Relaxed point defects in Ir2Ge5 (C2/c)

Each is one defect in a periodic cell, named by the atoms that it adds and removes. Nearby atoms may have rearranged, and its site needn't be the most stable one. Unless it was free, the lattice is the bulk crystal's, which may come from another functional.

One Ir vacancy (Ge60Ir23), relaxed in r2SCAN:
83
Lattice="-4.8628 9.4181 -5.9293 -2.9979 0 11.8398 5.9958 18.8363 -23.6795" pbc="T T T"
Ge 2.511 22.837 -25.014
Ge 0.815 25.864 -23.867
Ir 0.882 23.531 -23.068
Ge -0.712 27.935 -22.215
Ge 5.54 18.481 -22.143
Ge 1.563 21.23 -22.005
Ir 3.95 20.354 -21.341
Ge 0.153 24.406 -20.869
Ir 0.165 20.489 -20.012
Ge 2.383 19.684 -19.34
Ge -1.439 22.324 -19.262
Ge 1.058 22.829 -19.121
Ir 3.246 17.355 -18.351
Ge -0.68 25.853 -17.975
Ge -0.647 19.553 -17.863
Ge 3.326 14.964 -17.623
Ir -0.589 23.499 -17.148
Ge 1.632 18.035 -16.373
Ge -2.202 21.656 -16.303
Ge 0.3 21.172 -16.149
Ir 2.615 14.145 -15.391
Ir 2.518 20.351 -15.407
Ge -1.381 18.106 -14.925
Ge -1.386 24.405 -14.94
Ge 2.618 16.497 -14.632
Ir -1.337 20.492 -14.192
Ge 0.928 13.399 -13.495
Ge 0.88 19.617 -13.453
Ge -2.955 16.029 -13.333
Ge -2.97 22.32 -13.282
Ge -0.458 16.543 -13.172
Ir 1.788 11.068 -12.485
Ir 1.749 17.38 -12.423
Ge -2.182 19.614 -11.944
Ge 1.812 14.986 -11.724
Ir -2.106 17.193 -11.213
Ge 0.166 11.735 -10.52
Ge -3.683 15.335 -10.371
Ge 0.058 18.066 -10.438
Ge -1.168 14.87 -10.261
Ir 1.063 14.065 -9.503
Ge -2.911 11.852 -9.084
Ge -2.858 18.147 -8.99
Ge 1.144 10.124 -8.842
Ge 1.095 16.444 -8.726
Ir -2.817 14.185 -8.29
Ge -1.812 10.201 -7.523
Ge -0.598 13.373 -7.549
Ge -4.433 16.009 -7.41
Ge -1.949 16.521 -7.273
Ir 0.305 11.04 -6.707
Ge -3.638 13.332 -6.071
Ge 0.353 8.713 -5.83
Ge -3.3 10.879 -5.348
Ir -3.584 17.177 -5.289
Ge -0.163 11.917 -4.494
Ge -5.192 15.346 -4.449
Ge -2.636 14.857 -4.295
Ge -2.654 8.394 -4.247
Ir -0.385 7.77 -3.609
Ge -4.51 11.83 -3.105
Ge -0.425 3.883 -2.815
Ge -0.378 10.132 -2.826
Ir -4.283 7.957 -2.368
Ir -4.326 14.188 -2.382
Ge -2.068 7.105 -1.574
Ge -5.978 9.728 -1.483
Ge -3.415 10.24 -1.434
Ir -1.218 4.775 -0.592
Ge -5.121 13.288 -0.167
Ge -1.514 2.455 0.141
Ge -1.135 8.699 0.122
Ir -5.051 10.912 0.566
Ge -2.882 5.465 1.372
Ge -4.167 8.585 1.524
Ir -1.945 7.75 2.303
Ge -1.991 3.874 3.095
Ir -5.78 7.948 3.547
Ge -3.581 7.104 4.316
Ge -7.445 9.751 4.399
Ir -2.708 4.787 5.315
Ge -2.65 2.423 6.068
Ge -4.343 5.459 7.262

One Ge vacancy (Ge59Ir24), relaxed in r2SCAN:
83
Lattice="-4.8628 9.4181 -5.9293 -2.9979 0 11.8398 5.9958 18.8363 -23.6795" pbc="T T T"
Ge 2.517 22.798 -25.057
Ge 0.807 25.853 -23.828
Ir 0.881 23.462 -23.066
Ge 5.593 18.5 -22.11
Ge 1.745 21.134 -22.087
Ir 3.956 20.319 -21.447
Ge 0.071 24.369 -20.844
Ir 0.165 20.462 -20.082
Ge 2.581 19.573 -19.436
Ge 1.047 22.742 -19.118
Ir 3.24 17.281 -18.345
Ge -0.652 19.528 -17.918
Ge -0.678 25.821 -17.881
Ge 3.317 14.943 -17.572
Ir -0.614 23.439 -17.151
Ge 1.609 17.981 -16.398
Ge 4.128 18.503 -16.326
Ge 0.272 21.12 -16.18
Ir 2.474 14.021 -15.375
Ir 2.483 20.308 -15.395
Ge -1.456 24.361 -14.954
Ge -1.42 18.096 -14.925
Ge 2.539 16.403 -14.645
Ir -1.377 20.469 -14.179
Ge 0.813 13.323 -13.407
Ge 0.844 19.65 -13.43
Ge 3.362 12.852 -13.298
Ge -0.485 16.509 -13.174
Ir 1.695 11.044 -12.444
Ir 1.746 17.33 -12.428
Ge -2.189 19.539 -11.979
Ge 1.79 14.951 -11.682
Ir -2.146 17.17 -11.212
Ge 0.091 17.975 -10.473
Ge 0.117 11.717 -10.437
Ge 2.619 12.207 -10.357
Ge -1.241 14.849 -10.214
Ir 0.979 14.044 -9.46
Ge -2.95 11.839 -8.96
Ge -2.901 18.12 -8.998
Ge 1.051 10.12 -8.707
Ge 1.054 16.435 -8.697
Ir -2.884 14.201 -8.223
Ge -0.657 13.38 -7.469
Ge 1.863 6.601 -7.378
Ge 1.863 12.886 -7.378
Ge -1.983 10.233 -7.255
Ge -1.975 16.524 -7.266
Ir 0.239 11.051 -6.506
Ge -3.673 13.263 -6.025
Ge 0.281 8.679 -5.761
Ir -3.622 10.89 -5.29
Ir -3.637 17.173 -5.288
Ge -1.411 11.702 -4.506
Ge 1.115 5.914 -4.412
Ge 1.107 12.207 -4.399
Ge -2.747 8.563 -4.288
Ge -2.752 14.836 -4.269
Ir -0.499 7.754 -3.558
Ge -4.499 11.749 -3.033
Ge -0.463 3.844 -2.821
Ge -0.486 10.11 -2.767
Ir -4.377 7.863 -2.341
Ir -4.408 14.171 -2.311
Ge -2.161 7.105 -1.579
Ge 0.363 6.619 -1.458
Ge -3.719 10.154 -1.249
Ir -1.252 4.783 -0.622
Ge -5.172 13.222 -0.097
Ge -1.186 2.42 0.114
Ge -1.236 8.702 0.153
Ir -5.091 10.901 0.762
Ge -2.895 5.431 1.369
Ge -0.388 5.914 1.496
Ge -4.227 8.557 1.627
Ir -1.99 7.751 2.366
Ge -1.961 3.804 3.092
Ir -5.881 7.912 3.582
Ge -3.651 7.09 4.328
Ir -2.725 4.753 5.306
Ge -2.633 2.33 6.029
Ge -4.382 5.417 7.263
Ge -2.634 0.312 10.381

One interstitial H atom (Ge30HIr12), relaxed in r2SCAN with the lattice free:
43
Lattice="4.8669 -3.1257 5.9344 8.2345 0.0606 17.8246 13.4466 -6.1467 47.5086" pbc="T T T"
Ge 6.27 -2.286 10.473
Ir 4.628 -1.632 12.477
Ge 7.803 -2.391 15.003
Ir 7.064 -1.435 17.218
Ge 9.471 -2.386 17.659
Ge 8.632 -3.758 20.532
Ir 8.743 -1.42 21.384
Ge 10.993 -2.174 22.15
Ge 9.636 -4.893 22.512
Ge 7.877 -2.355 23.583
Ge 10.217 -3.902 25.212
Ge 12.736 -3.377 25.241
Ir 11.078 -1.576 26.126
Ge 11.165 -5.506 26.889
Ge 11.987 -2.726 28.205
Ir 10.333 -4.565 29.079
Ge 13.761 -3.907 31.184
Ge 11.225 -3.399 31.165
Ir 12.102 -4.618 33.218
H 13.084 -3.29 33.491
Ge 14.323 -5.41 34.052
Ge 11.289 -5.468 35.462
Ge 15.269 -3.765 35.753
Ge 13.572 -7.021 37.006
Ge 12.245 -3.885 37.206
Ir 14.477 -4.688 37.998
Ge 12.836 -5.352 39.972
Ge 15.362 -5.894 40.087
Ir 16.221 -4.671 42.18
Ge 14.582 -6.513 43.043
Ge 15.382 -3.788 44.381
Ir 15.472 -7.669 45.132
Ge 13.855 -5.814 46.009
Ge 16.354 -5.348 46.127
Ge 18.628 -6.891 47.652
Ge 15.598 -6.987 49.07
Ir 17.808 -7.808 49.86
Ge 17.879 -5.436 50.627
Ge 17.146 -6.852 53.617
Ir 19.585 -7.778 54.05
Ge 18.755 -6.852 56.256
Ir 21.932 -7.618 58.776
Ge 20.301 -6.96 60.77

One interstitial O atom (Ge50Ir20O), relaxed in r2SCAN with the lattice free:
71
Lattice="7.8144 3.0906 -5.9306 6.4208 -9.466 0.0371 2.9972 -6.2948 -11.9161" pbc="T T T"
Ge 10.494 -3.616 -16.413
Ge 13.191 -10.258 -16.104
O 14.119 -8.463 -15.59
Ir 15.382 -11.274 -15.41
Ge 11.331 -7.075 -15.049
Ge 8.943 -5.63 -14.715
Ir 11.484 -10.96 -14.266
Ir 11.395 -4.72 -14.281
Ge 13.679 -11.834 -13.464
Ge 9.789 -9.192 -13.393
Ge 12.294 -8.626 -13.279
Ge 5.892 -5.471 -13.323
Ge 9.779 -2.943 -13.33
Ir 8.087 -10.954 -12.514
Ir 8.121 -4.708 -12.503
Ir 14.524 -7.904 -12.397
Ge 10.561 -11.899 -12.089
Ge 10.577 -5.645 -12.05
Ge 8.193 -7.08 -11.766
Ge 8.201 -13.338 -11.742
Ge 14.601 -10.28 -11.682
Ir 10.616 -8.017 -11.276
Ir 4.24 -4.805 -11.343
Ge 6.358 -10.088 -10.803
Ge 12.846 -7.205 -10.489
Ge 6.47 -4.026 -10.539
Ge 8.995 -9.852 -10.409
Ge 8.982 -3.521 -10.41
Ge 11.519 -10.329 -10.325
Ge 5.159 -7.099 -10.349
Ge 11.515 -4.058 -10.3
Ir 7.338 -8.023 -9.559
Ir 7.302 -1.711 -9.56
Ge 9.795 -7.071 -9.094
Ge 3.574 -3.92 -9.118
Ge 9.779 -0.773 -9.088
Ge 13.805 -8.802 -8.753
Ge 7.417 -5.629 -8.801
Ge 7.612 -12.125 -8.486
Ir 9.878 -11.008 -8.32
Ir 9.857 -4.697 -8.327
Ge 5.693 -2.36 -7.564
Ge 5.763 -8.668 -7.51
Ge 12.088 -5.509 -7.521
Ge 8.202 -2.863 -7.504
Ge 8.257 -9.168 -7.449
Ge 4.46 -5.48 -7.355
Ge 10.736 -8.646 -7.339
Ge 10.68 -2.364 -7.329
Ir 12.952 -7.857 -6.55
Ir 6.682 -4.711 -6.553
Ge 8.954 0.759 -6.163
Ge 9.103 -5.61 -6.121
Ge 2.759 -2.428 -6.046
Ge 6.707 -7.071 -5.784
Ge 6.521 -0.747 -5.836
Ir 8.895 -1.586 -5.436
Ir 9.147 -7.969 -5.319
Ir 2.833 -4.82 -5.34
Ge 5.061 -4.021 -4.567
Ge 11.396 -7.244 -4.515
Ge 7.599 -3.551 -4.46
Ge 7.558 -9.787 -4.424
Ge 3.68 -0.83 -4.36
Ir 5.923 -7.967 -3.566
Ir 5.907 -1.697 -3.587
Ge 8.386 -7.036 -3.094
Ge 6.005 -5.597 -2.787
Ir 2.04 -1.478 -2.407
Ge 4.272 -2.31 -1.655
Ge 6.797 -9.137 -1.488

One interstitial Zn atom (Ge50Ir20Zn), relaxed in r2SCAN with the lattice free:
71
Lattice="7.9058 3.1507 -5.9596 6.3784 -9.4505 -0.0166 3.0318 -6.3154 -11.9233" pbc="T T T"
Ge 10.527 -3.429 -16.403
Ir 15.239 -11.107 -15.513
Ge 11.281 -6.944 -15.23
Ge 8.971 -5.606 -14.75
Ir 11.387 -11.119 -14.352
Ir 11.38 -4.602 -14.308
Ge 13.56 -12.207 -13.756
Zn 13.477 -9.768 -13.799
Ge 7.368 -8.677 -13.546
Ge 9.993 -9.195 -13.444
Ge 9.762 -2.766 -13.387
Ge 5.921 -5.596 -13.284
Ge 12.303 -7.648 -13.109
Ir 8.185 -10.97 -12.548
Ir 8.158 -4.707 -12.539
Ge 10.622 -11.906 -12.098
Ge 10.557 -5.521 -12.038
Ge 8.242 -13.35 -11.76
Ge 8.23 -7.081 -11.779
Ge 14.729 -10.17 -11.636
Ir 10.69 -7.921 -11.289
Ir 4.307 -4.834 -11.324
Ge 6.54 -10.277 -10.593
Ge 9.067 -9.736 -10.483
Ge 6.522 -4.005 -10.539
Ge 11.566 -10.304 -10.363
Ge 5.147 -7.158 -10.357
Ge 12.901 -7.15 -10.359
Ge 9.029 -3.487 -10.421
Ge 11.554 -3.979 -10.315
Ir 7.378 -7.963 -9.567
Ir 7.401 -1.671 -9.536
Ge 9.834 -7.03 -9.086
Ge 3.479 -3.908 -9.118
Ge 9.913 -0.753 -9.077
Ge 7.603 -11.817 -8.927
Ge 7.457 -5.585 -8.804
Ge 13.9 -8.778 -8.739
Ir 9.943 -10.957 -8.377
Ir 9.911 -4.658 -8.328
Ge 5.775 -8.414 -7.621
Ge 5.765 -2.354 -7.558
Ge 8.293 -9.12 -7.485
Ge 12.136 -5.466 -7.526
Ge 10.803 -8.65 -7.385
Ge 4.403 -5.468 -7.351
Ge 8.288 -2.834 -7.45
Ge 10.824 -2.347 -7.346
Ir 6.771 -10.97 -6.602
Ir 13.012 -7.81 -6.571
Ir 6.644 -4.668 -6.586
Ge 9.076 -5.62 -6.145
Ge 2.809 -2.436 -6.122
Ge 9.102 0.728 -6.137
Ge 6.714 -7.028 -5.757
Ge 6.702 -0.752 -5.835
Ir 9.154 -7.991 -5.385
Ir 2.8 -4.815 -5.352
Ir 9.178 -1.653 -5.376
Ge 11.375 -7.191 -4.601
Ge 5.02 -4.016 -4.559
Ge 7.533 -9.824 -4.481
Ge 10.023 -3.97 -4.491
Ge 7.524 -3.524 -4.479
Ge 3.688 -0.86 -4.368
Ir 5.857 -7.984 -3.584
Ir 5.924 -1.681 -3.585
Ge 8.308 -7.17 -3.164
Ge 5.924 -5.611 -2.825
Ir 2.061 -1.537 -2.374
Ge 6.753 -9.162 -1.499

One interstitial C atom (CGe50Ir20), relaxed in r2SCAN with the lattice free:
71
Lattice="7.9514 3.1376 -5.9559 6.431 -9.3986 0.0114 3.0571 -6.245 -11.8825" pbc="T T T"
Ge 10.614 -3.443 -16.386
Ge 13.164 -10.194 -16.229
Ir 15.375 -11.015 -15.467
Ge 11.478 -6.997 -14.988
Ge 8.986 -5.549 -14.751
Ir 11.511 -10.877 -14.252
Ir 11.296 -4.576 -14.238
Ge 13.734 -11.705 -13.459
Ge 9.894 -9.098 -13.351
Ge 7.402 -8.606 -13.449
Ge 9.815 -2.69 -13.367
Ge 12.442 -8.553 -13.229
Ge 6.014 -5.42 -13.239
C 14.41 -8.33 -12.779
Ir 8.188 -10.911 -12.455
Ir 8.256 -4.604 -12.53
Ge 10.697 -11.786 -12.037
Ge 10.72 -5.54 -12.026
Ge 14.743 -10.056 -11.772
Ge 8.381 -6.973 -11.77
Ge 8.27 -13.251 -11.687
Ir 10.816 -7.921 -11.277
Ir 4.343 -4.752 -11.322
Ge 6.587 -3.927 -10.56
Ge 5.219 -7.043 -10.514
Ge 6.539 -10.292 -10.414
Ge 9.123 -9.715 -10.446
Ge 12.914 -7.032 -10.392
Ge 9.111 -3.447 -10.431
Ge 11.643 -10.216 -10.287
Ge 11.592 -3.918 -10.292
Ir 7.384 -7.895 -9.614
Ir 7.481 -1.61 -9.58
Ge 9.876 -6.992 -9.104
Ge 3.47 -3.878 -9.121
Ge 9.948 -0.723 -9.052
Ge 13.999 -8.666 -8.768
Ge 7.507 -5.53 -8.828
Ge 7.478 -11.797 -8.585
Ir 9.989 -10.935 -8.312
Ir 9.949 -4.623 -8.307
Ge 5.596 -8.356 -7.97
Ge 8.493 -9.033 -7.656
Ge 5.826 -2.322 -7.598
Ge 12.19 -5.433 -7.525
Ge 8.316 -2.804 -7.457
Ge 10.903 -8.586 -7.324
Ge 4.424 -5.445 -7.337
Ge 10.854 -2.323 -7.32
Ir 13.09 -7.769 -6.57
Ir 6.703 -4.682 -6.592
Ir 6.666 -9.415 -6.079
Ge 9.207 -5.555 -6.103
Ge 3.082 -2.442 -6.107
Ge 9.067 0.67 -6.112
Ge 6.737 -0.762 -5.827
Ge 6.859 -6.924 -5.644
Ir 9.199 -1.668 -5.356
Ir 9.254 -7.935 -5.334
Ir 2.807 -4.724 -5.339
Ge 11.442 -7.11 -4.56
Ge 5.086 -3.992 -4.571
Ge 7.597 -3.508 -4.484
Ge 3.772 -0.835 -4.36
Ge 7.755 -9.596 -3.996
Ir 5.863 -7.905 -3.566
Ir 6.004 -1.668 -3.586
Ge 8.411 -6.99 -3.107
Ge 5.962 -5.552 -2.763
Ir 2.139 -1.521 -2.232
Ge 6.756 -9.086 -1.422

One interstitial F atom (FGe50Ir20), relaxed in r2SCAN with the lattice free:
71
Lattice="7.8582 3.1476 -5.9389 6.3412 -9.4206 -0.0042 2.9708 -6.3096 -11.9394" pbc="T T T"
Ge 10.462 -3.458 -16.382
Ir 15.156 -11.099 -15.502
Ge 11.279 -7.009 -15.071
Ge 8.92 -5.601 -14.762
Ir 11.227 -10.994 -14.382
Ir 11.332 -4.631 -14.295
Ge 13.445 -12.144 -13.977
Ge 7.211 -8.62 -13.533
Ge 9.733 -9.133 -13.434
Ge 9.72 -2.795 -13.375
Ge 12.216 -8.541 -13.298
Ge 5.843 -5.52 -13.315
Ir 8.093 -10.946 -12.551
Ir 8.088 -4.665 -12.582
F 13.537 -10.913 -12.494
Ir 14.46 -7.754 -12.5
Ge 10.564 -11.858 -12.122
Ge 10.527 -5.566 -12.083
Ge 8.16 -13.305 -11.772
Ge 8.144 -7.03 -11.786
Ge 14.694 -9.894 -11.395
Ir 10.585 -7.942 -11.327
Ir 4.254 -4.811 -11.347
Ge 6.463 -10.298 -10.545
Ge 8.979 -9.778 -10.464
Ge 12.792 -7.112 -10.504
Ge 6.466 -4 -10.53
Ge 5.116 -7.148 -10.352
Ge 8.931 -3.441 -10.449
Ge 11.483 -10.291 -10.342
Ge 11.448 -3.976 -10.337
Ir 7.347 -7.947 -9.571
Ir 7.355 -1.61 -9.433
Ge 9.786 -7.006 -9.106
Ge 3.412 -3.873 -9.138
Ge 9.853 -0.75 -8.987
Ge 7.369 -11.877 -8.771
Ge 7.41 -5.578 -8.795
Ge 13.749 -8.668 -8.718
Ir 9.841 -10.931 -8.366
Ir 9.839 -4.636 -8.333
Ge 5.708 -8.575 -7.584
Ge 8.223 -9.103 -7.475
Ge 12.05 -5.433 -7.513
Ge 5.71 -2.325 -7.541
Ge 10.729 -8.602 -7.382
Ge 4.369 -5.459 -7.39
Ge 8.238 -2.827 -7.415
Ge 10.756 -2.344 -7.284
Ir 6.586 -4.646 -6.592
Ir 12.934 -7.766 -6.532
Ge 9.034 -5.567 -6.111
Ge 2.821 -2.396 -6.145
Ge 9.052 0.727 -6.091
Ge 6.637 -7.015 -5.82
Ge 6.661 -0.729 -5.797
Ir 9.088 -7.946 -5.375
Ir 2.734 -4.776 -5.353
Ir 9.109 -1.644 -5.33
Ge 11.324 -7.189 -4.612
Ge 4.962 -3.973 -4.575
Ge 7.458 -9.739 -4.466
Ge 7.458 -3.473 -4.508
Ge 9.963 -3.952 -4.362
Ge 3.64 -0.829 -4.357
Ir 5.797 -7.942 -3.597
Ir 5.865 -1.652 -3.579
Ge 8.199 -7.072 -3.181
Ge 5.84 -5.576 -2.84
Ir 2.01 -1.503 -2.373
Ge 6.695 -9.107 -1.489

One interstitial N atom (Ge50Ir20N), relaxed in r2SCAN with the lattice free:
71
Lattice="7.8876 3.2149 -5.8921 6.3376 -9.4316 0.059 2.9448 -6.2532 -11.7961" pbc="T T T"
Ge 10.425 -3.316 -16.18
Ge 12.922 -10.152 -16.057
Ir 15.173 -10.843 -15.436
Ge 11.306 -6.939 -14.823
Ge 8.909 -5.48 -14.605
Ir 11.281 -10.895 -14.087
Ir 11.313 -4.533 -14.09
Ge 13.287 -12.115 -13.401
N 14.874 -11.112 -13.313
Ge 9.708 -9.013 -13.262
Ge 5.81 -5.51 -13.188
Ge 12.254 -8.607 -13.125
Ge 9.799 -2.986 -12.84
Ir 8.068 -10.878 -12.436
Ir 14.485 -7.69 -12.423
Ir 8.008 -4.678 -12.365
Ge 10.489 -11.807 -11.878
Ge 10.551 -5.555 -11.872
Ge 8.092 -13.257 -11.685
Ge 14.698 -10.012 -11.667
Ge 8.16 -7.033 -11.639
Ir 10.621 -7.917 -11.16
Ir 4.228 -4.749 -11.216
Ge 6.397 -10.163 -10.491
Ge 12.845 -7.057 -10.42
Ge 6.416 -3.915 -10.402
Ge 8.94 -9.718 -10.307
Ge 8.943 -3.461 -10.267
Ge 11.475 -10.216 -10.191
Ge 5.057 -7.072 -10.202
Ge 11.493 -3.917 -10.121
Ir 7.397 -1.581 -9.558
Ir 7.298 -7.89 -9.451
Ge 9.763 -6.981 -8.962
Ge 3.391 -3.809 -9.032
Ge 9.82 -0.666 -8.901
Ge 7.358 -11.71 -8.781
Ge 13.773 -8.64 -8.675
Ge 7.378 -5.532 -8.703
Ir 9.814 -10.881 -8.199
Ir 9.819 -4.601 -8.184
Ge 5.668 -8.572 -7.481
Ge 12.068 -5.41 -7.495
Ge 5.729 -2.246 -7.543
Ge 8.191 -9.045 -7.355
Ge 8.209 -2.729 -7.37
Ge 4.334 -5.366 -7.304
Ge 10.718 -8.55 -7.224
Ge 10.749 -2.264 -7.188
Ir 12.942 -7.718 -6.463
Ir 6.583 -4.589 -6.517
Ge 9.033 -5.517 -5.984
Ge 2.763 -2.401 -6.033
Ge 9.039 0.812 -6.022
Ge 6.638 -6.972 -5.771
Ge 6.657 -0.657 -5.779
Ir 9.079 -7.905 -5.259
Ir 9.082 -1.568 -5.268
Ir 2.814 -4.791 -5.139
Ge 11.305 -7.061 -4.473
Ge 5.014 -3.926 -4.521
Ge 7.474 -9.799 -4.408
Ge 7.503 -3.458 -4.411
Ge 3.657 -0.774 -4.32
Ir 5.845 -7.958 -3.568
Ir 5.9 -1.598 -3.574
Ge 8.218 -7.058 -3.059
Ge 5.92 -5.562 -2.828
Ir 2.001 -1.504 -2.342
Ge 4.243 -2.311 -1.612
Ge 6.674 -9.103 -1.415

One interstitial Cl atom (ClGe50Ir20), relaxed in r2SCAN with the lattice free:
71
Lattice="8.0958 3.1553 -6.0244 6.509 -9.4363 -0.0323 3.1766 -6.2692 -11.9289" pbc="T T T"
Ge 11.061 -3.319 -16.503
Ge 13.456 -10.15 -16.217
Ir 15.731 -11.033 -15.623
Ge 11.799 -6.942 -15.096
Ge 9.308 -5.532 -14.772
Ir 11.739 -4.576 -14.38
Ir 11.793 -10.866 -14.319
Ge 14.048 -11.732 -13.604
Ge 10.057 -2.769 -13.469
Ge 10.064 -9.039 -13.433
Ge 12.651 -8.523 -13.353
Ge 6.233 -5.461 -13.35
Ge 7.47 -8.618 -13.201
Ir 14.863 -7.735 -12.643
Ir 8.437 -4.598 -12.58
Ir 8.372 -10.9 -12.515
Ge 10.885 -11.764 -12.13
Ge 10.929 -5.486 -12.147
Ge 14.917 -10.11 -11.869
Ge 8.468 -13.286 -11.81
Ge 8.615 -6.919 -11.764
Ir 4.539 -4.711 -11.413
Ir 11.005 -7.881 -11.344
Ge 6.694 -10.244 -10.608
Ge 13.207 -7.015 -10.649
Ge 6.758 -3.906 -10.58
Ge 9.379 -9.702 -10.548
Ge 9.309 -3.412 -10.514
Ge 11.913 -10.203 -10.398
Ge 5.365 -7.058 -10.438
Ge 11.842 -3.905 -10.395
Ir 7.528 -7.873 -9.699
Ir 7.654 -1.586 -9.647
Ge 3.637 -3.845 -9.22
Ge 10.139 -0.687 -9.161
Ge 10.065 -6.987 -9.117
Ge 14.256 -8.66 -8.872
Ge 7.677 -11.845 -8.836
Ge 7.702 -5.508 -8.841
Ir 10.27 -10.932 -8.438
Ir 10.206 -4.578 -8.433
Ge 8.304 -9.333 -8.015
Ge 12.45 -5.422 -7.682
Ge 11.159 -8.717 -7.55
Ge 5.879 -8.548 -7.57
Ge 5.972 -2.345 -7.618
Ge 8.491 -2.667 -7.543
Ge 4.504 -5.423 -7.406
Ge 11.065 -2.296 -7.423
Ir 13.264 -7.757 -6.694
Ir 6.765 -4.63 -6.599
Ge 2.677 -2.56 -6.379
Ge 9.227 -5.05 -6.273
Ge 9.199 0.732 -6.177
Ir 9.382 -9.666 -5.911
Ge 6.833 -0.692 -5.894
Ge 6.487 -6.907 -5.814
Ir 2.874 -4.741 -5.366
Ir 9.346 -1.629 -5.385
Cl 9.512 -7.332 -5.275
Ge 11.995 -7.045 -4.65
Ge 5.138 -3.886 -4.668
Ge 7.71 -3.537 -4.479
Ge 7.544 -9.813 -4.281
Ge 4.002 -1.107 -3.941
Ir 6.288 -1.629 -3.681
Ir 6.023 -7.862 -3.618
Ge 8.241 -6.965 -2.789
Ge 5.983 -5.446 -2.829
Ir 2.193 -1.481 -2.279
Ge 6.873 -9.155 -1.469

One interstitial He atom (Ge50HeIr20), relaxed in r2SCAN with the lattice free:
71
Lattice="7.8556 3.148 -5.953 6.3836 -9.4637 0.0335 3.0126 -6.2758 -11.892" pbc="T T T"
Ge 10.54 -3.492 -16.344
Ir 15.389 -11.119 -15.407
Ge 11.343 -6.991 -14.976
Ge 8.979 -5.565 -14.62
Ir 11.395 -10.952 -14.153
Ir 11.406 -4.62 -14.225
Ge 7.251 -8.569 -13.471
Ge 9.77 -9.094 -13.366
Ge 5.908 -5.434 -13.251
Ge 9.785 -2.812 -13.331
Ge 13.636 -11.761 -13.248
Ge 12.279 -8.59 -13.239
Ir 8.109 -10.905 -12.488
Ir 14.517 -7.794 -12.484
Ir 8.117 -4.615 -12.452
Ge 10.558 -11.844 -11.971
Ge 10.575 -5.546 -12.016
Ge 8.27 -13.285 -11.685
Ge 14.632 -10.128 -11.655
Ge 8.191 -7 -11.721
Ir 10.629 -7.93 -11.255
Ir 4.279 -4.758 -11.265
Ge 6.434 -10.238 -10.533
Ge 12.859 -7.118 -10.49
Ge 6.481 -3.931 -10.459
Ge 8.979 -9.764 -10.392
Ge 9.011 -3.431 -10.383
Ge 5.184 -7.055 -10.287
Ge 11.53 -3.946 -10.292
Ge 11.506 -10.25 -10.249
Ir 7.388 -7.925 -9.506
Ir 7.352 -1.618 -9.518
Ge 9.825 -6.987 -9.062
Ge 9.766 -0.624 -9.143
Ge 3.508 -3.842 -9.035
Ge 7.402 -11.893 -8.771
Ge 7.435 -5.536 -8.767
Ge 13.786 -8.7 -8.734
Ir 9.857 -10.936 -8.298
Ir 9.891 -4.61 -8.301
Ge 5.767 -8.594 -7.52
Ge 12.108 -5.416 -7.497
Ge 5.729 -2.288 -7.532
Ge 10.772 -2.174 -7.506
Ge 8.259 -9.111 -7.417
Ge 8.276 -2.748 -7.412
Ge 10.752 -8.586 -7.325
Ge 4.451 -5.434 -7.314
Ir 12.982 -7.796 -6.524
Ir 6.672 -4.625 -6.526
Ge 9.007 -5.634 -6.204
Ge 2.748 -2.404 -6.102
Ge 9.054 0.843 -6.129
Ge 6.673 -7.015 -5.762
Ge 6.592 -0.693 -5.787
He 10.731 -3.452 -5.572
Ir 8.994 -1.457 -5.357
Ir 9.122 -7.967 -5.312
Ir 2.836 -4.775 -5.318
Ge 5.091 -3.928 -4.553
Ge 11.413 -7.34 -4.535
Ge 7.513 -9.774 -4.436
Ge 7.689 -3.442 -4.449
Ge 3.667 -0.827 -4.373
Ge 10.034 -4.976 -4.021
Ir 5.882 -7.935 -3.553
Ir 5.881 -1.63 -3.552
Ge 8.285 -7.087 -3.043
Ge 5.957 -5.55 -2.805
Ir 2.033 -1.435 -2.385
Ge 6.744 -9.107 -1.438
